Relaxed point defects in Zr3ZnN (Cmcm)

Each is one defect in a periodic cell, named by the atoms that it adds and removes. Nearby atoms may have rearranged, and its site needn't be the most stable one. Unless it was free, the lattice is the bulk crystal's, which may come from another functional.

One interstitial H atom (HN8Zn8Zr24), relaxed in r2SCAN with the lattice free:
41
Lattice="-5.0373 -5.7373 0 -3.3565 11.4732 0 1.6783 -5.7366 -8.8964" pbc="T T T"
Zr -3.399 -7.163 -8.494
Zr -0.041 -7.164 -8.486
Zr -5.074 -1.421 -8.498
Zr -1.716 -1.426 -8.492
Zr -5.078 -5.134 -6.701
Zr -1.717 -5.133 -6.695
Zn -3.399 -2.896 -6.701
Zn -0.035 -2.894 -6.696
Zr -6.756 0.602 -6.7
Zr -3.396 0.604 -6.705
Zn -5.077 2.841 -6.7
Zn -1.713 2.843 -6.705
Zr -3.396 -7.157 -4.903
Zr -5.077 -1.426 -4.907
Zr -1.719 -1.427 -4.915
Zr -3.394 4.311 -4.909
N -1.717 -5.706 -4.475
N -3.391 0.026 -4.479
N -0.044 0.029 -4.476
N -1.718 5.764 -4.477
Zr -5.078 1.472 -4.05
Zr -1.72 1.494 -4.072
Zr -3.394 -4.255 -4.047
Zr -3.393 7.218 -4.041
Zn -5.074 -2.775 -2.252
Zn -1.723 -2.766 -2.252
Zr -3.427 -0.556 -2.252
Zr -0.003 -0.561 -2.252
H -1.716 0.56 -2.252
Zn -6.724 2.952 -2.252
Zn -3.422 2.97 -2.252
Zr -5.071 5.201 -2.252
Zr -1.723 5.182 -2.252
Zr -3.394 -4.255 -0.457
Zr -5.078 1.472 -0.454
Zr -3.393 7.218 -0.463
Zr -1.72 1.494 -0.432
N -3.391 0.026 -0.025
N -0.044 0.029 -0.028
N -5.073 5.768 -0.029
N -1.718 5.764 -0.028

Cu in place of one Zr atom (CuN12Zn12Zr35), relaxed in r2SCAN:
60
Lattice="-10.0562 0 0 5.0281 5.7453 8.8849 0 22.981 17.7697" pbc="T T T"
N 0 0.019 0.022
Zn -5.028 2.84 2.222
Zr -6.711 4.276 4.011
Zr -3.345 4.276 4.011
Zr 0 4.302 4.07
N -8.379 5.744 4.456
N -1.677 5.744 4.456
Zr -5.028 5.204 6.668
Zr -1.699 5.191 6.687
Zr 1.699 5.191 6.687
Zr -6.697 7.22 8.464
Zr -3.36 7.22 8.464
Zr 0 7.222 8.453
N -1.673 5.777 8.908
N 1.673 5.777 8.908
Cu -5.028 9.537 9.135
Zr -1.683 10.045 9.307
Zr 1.683 10.045 9.307
Zn -3.462 8.649 11.065
Zn 3.462 8.649 11.065
Zr -6.691 11.988 11.065
Zr -3.365 11.988 11.065
Zr 0 12.056 11.097
Zn -8.351 14.275 11.104
Zn -5.028 14.258 11.103
Zn -1.705 14.275 11.104
Zr -6.702 15.79 12.898
Zr -3.354 15.79 12.898
Zr 0 15.803 12.881
N 0 11.484 13.317
N -8.384 17.233 13.348
N -5.028 17.237 13.349
N -1.672 17.233 13.348
Zr -5.028 12.941 13.742
Zr -1.683 12.933 13.737
Zr 1.683 12.933 13.737
Zn -3.329 14.404 15.543
Zn 0 14.392 15.523
Zn 3.329 14.404 15.543
Zr -5.028 16.646 15.55
Zr -1.675 16.632 15.577
Zr 1.675 16.632 15.577
Zr -6.669 18.733 17.32
Zr -3.387 18.733 17.32
Zr 0 18.58 17.369
N -1.755 17.332 17.738
N 1.755 17.332 17.738
N -5.028 17.242 17.757
Zr -5.028 21.566 18.233
Zr -1.676 21.552 18.21
Zr 1.676 21.552 18.21
Zr 0 23.54 20.021
Zr -6.755 23.626 20.008
Zr -3.301 23.626 20.008
Zr -5.028 24.433 22.668
Zr -1.675 24.436 22.672
Zr 1.675 24.436 22.672
Zn 0 25.971 24.43
Zn -3.389 25.931 24.453
Zn 3.389 25.931 24.453

Cu in place of one Zn atom (CuN12Zn11Zr36), relaxed in r2SCAN:
60
Lattice="-10.0562 0 0 5.0281 5.7453 8.8849 0 22.981 17.7697" pbc="T T T"
Zn -8.381 2.802 2.221
Zn -5.028 2.804 2.221
Zn -1.675 2.802 2.221
Zr -6.711 4.3 4.006
Zr -3.345 4.3 4.006
Zr 0 4.303 4.007
N -5.028 5.743 4.441
Zr -5.028 5.168 6.663
Zr -1.677 5.169 6.665
Zr 1.677 5.169 6.665
Zr -6.705 7.19 8.457
Zr -3.351 7.19 8.457
Zr 0 7.193 8.457
N 0 11.488 8.886
Zr -5.028 10.049 9.32
Zr -1.683 10.045 9.322
Zr 1.683 10.045 9.322
Zr -6.678 12.112 11.106
Zr -3.379 12.112 11.106
Zr 0 12.059 11.106
Zn -8.405 14.306 11.106
Cu -5.028 14.342 11.106
Zn -1.651 14.306 11.106
Zr -6.689 15.766 12.877
Zr -3.367 15.766 12.877
Zr 0 15.784 12.905
N -3.353 11.5 13.323
N 3.353 11.5 13.323
N -8.375 17.228 13.328
N -5.028 17.231 13.329
N -1.681 17.228 13.328
Zr -5.028 12.944 13.771
Zr -1.676 12.94 13.763
Zr 1.676 12.94 13.763
Zr -5.028 16.658 15.549
Zr -1.677 16.66 15.548
Zr 1.677 16.66 15.548
Zn -3.351 14.426 15.554
Zn 0 14.423 15.554
Zn 3.351 14.426 15.554
Zr -6.704 18.685 17.334
Zr -3.352 18.685 17.334
Zr 0 18.689 17.326
N -1.675 17.245 17.774
N 1.675 17.245 17.774
N -6.709 22.974 17.769
N -3.347 22.974 17.769
N 0 22.976 17.768
Zr -5.028 21.529 18.192
Zr -1.661 21.511 18.22
Zr 1.661 21.511 18.22
Zr -6.707 23.544 19.991
Zr -3.349 23.544 19.991
Zr 0 23.55 19.991
Zr -5.028 24.429 22.64
Zr -1.677 24.426 22.64
Zr 1.677 24.426 22.64
Zn -3.351 25.917 24.428
Zn 0 25.914 24.428
Zn 3.351 25.917 24.428

Cu in place of one N atom (CuN11Zn12Zr36), relaxed in r2SCAN:
60
Lattice="-10.0562 0 0 5.0281 5.7453 8.8849 0 22.981 17.7697" pbc="T T T"
N -6.666 0.001 0.001
N -3.383 0.001 0.002
Zn -5.024 2.819 2.212
Zn -8.388 2.855 2.21
Zn -1.66 2.854 2.21
Zr -6.722 4.281 3.997
Zr -3.326 4.281 3.997
Zr 0.004 4.279 4.028
N -8.377 5.74 4.442
N -1.67 5.74 4.442
Zr -5.024 5.115 6.498
Zr -1.686 5.147 6.662
Zr 1.694 5.147 6.662
Zr 0.004 7.194 8.434
Zr -6.918 7.333 8.383
Zr -3.131 7.333 8.384
Cu -5.024 5.755 8.889
N -10.052 11.493 8.887
N -6.7 11.492 8.886
N -3.347 11.492 8.886
Zr -5.024 10.034 9.314
Zr -1.689 10.036 9.308
Zr 1.697 10.036 9.308
Zr 0.004 12.011 11.09
Zr -6.682 12.078 11.103
Zr -3.366 12.078 11.103
Zn -5.024 14.328 11.123
Zn -8.456 14.255 11.167
Zn -1.592 14.255 11.166
Zr -6.715 15.786 12.93
Zr -3.332 15.786 12.93
Zr 0.004 15.821 12.882
N 0.004 11.506 13.273
N -5.024 17.226 13.386
Zr -1.688 12.945 13.727
Zr 1.697 12.945 13.727
Zr -5.024 12.908 13.775
Zn 0.004 14.399 15.534
Zn -3.431 14.478 15.489
Zn 3.439 14.478 15.49
Zr -5.024 16.722 15.568
Zr -1.654 16.65 15.555
Zr 1.662 16.651 15.555
Zr -6.717 18.695 17.349
Zr -3.33 18.695 17.349
Zr 0.004 18.694 17.343
Zr -5.024 21.535 18.224
Zr -1.885 21.399 18.271
Zr 1.893 21.399 18.271
Zr -6.714 23.583 19.995
Zr -3.334 23.582 19.995
Zr 0.004 23.621 20.164
N -3.349 22.99 22.216
N 3.358 22.99 22.216
Zr -5.024 24.45 22.629
Zr -1.695 24.45 22.662
Zr 1.704 24.45 22.662
Zn -3.363 25.878 24.448
Zn 0.004 25.91 24.446
Zn 3.372 25.878 24.448

One Zn vacancy (N12Zn11Zr36), relaxed in r2SCAN:
59
Lattice="-10.0562 0 0 5.0281 5.7453 8.8849 0 22.981 17.7697" pbc="T T T"
Zn -8.362 2.823 2.221
Zn -5.028 2.822 2.221
Zn -1.694 2.823 2.221
Zr -6.716 4.313 4.01
Zr -3.34 4.313 4.01
Zr 0 4.317 3.99
N -5.028 5.749 4.452
Zr -5.028 5.177 6.678
Zr -1.687 5.163 6.669
Zr 1.687 5.163 6.669
Zr -6.707 7.187 8.451
Zr -3.349 7.187 8.451
Zr 0 7.189 8.457
Zr -5.028 10.062 9.337
Zr -1.688 10.058 9.317
Zr 1.688 10.058 9.317
Zr 0 12.042 11.106
Zr -6.678 12.17 11.106
Zr -3.378 12.17 11.106
Zn -8.466 14.319 11.106
Zn -1.59 14.319 11.106
Zr -6.689 15.767 12.842
Zr -3.368 15.767 12.842
Zr 0 15.792 12.913
N -3.35 11.501 13.326
N 3.35 11.501 13.326
N -8.365 17.221 13.323
N -1.691 17.221 13.323
Zr -5.028 12.916 13.821
Zr -1.683 12.952 13.758
Zr 1.683 12.952 13.758
Zr -5.028 16.668 15.535
Zr -1.687 16.653 15.543
Zr 1.687 16.653 15.543
Zn -3.353 14.435 15.556
Zn 0 14.423 15.559
Zn 3.353 14.435 15.556
Zr -6.711 18.697 17.339
Zr -3.345 18.697 17.339
Zr 0 18.661 17.276
N -5.028 17.239 17.761
N -1.678 17.247 17.771
N 1.678 17.247 17.771
N -6.719 22.966 17.774
N -3.337 22.966 17.774
N 0 22.979 17.793
Zr -5.028 21.537 18.184
Zr -1.66 21.512 18.255
Zr 1.66 21.512 18.255
Zr -6.705 23.555 19.991
Zr -3.351 23.555 19.991
Zr 0 23.621 19.991
N 0 22.979 22.189
Zr -5.028 24.425 22.64
Zr -1.679 24.423 22.646
Zr 1.679 24.423 22.646
Zn -3.353 25.926 24.426
Zn 0 25.914 24.422
Zn 3.353 25.926 24.426
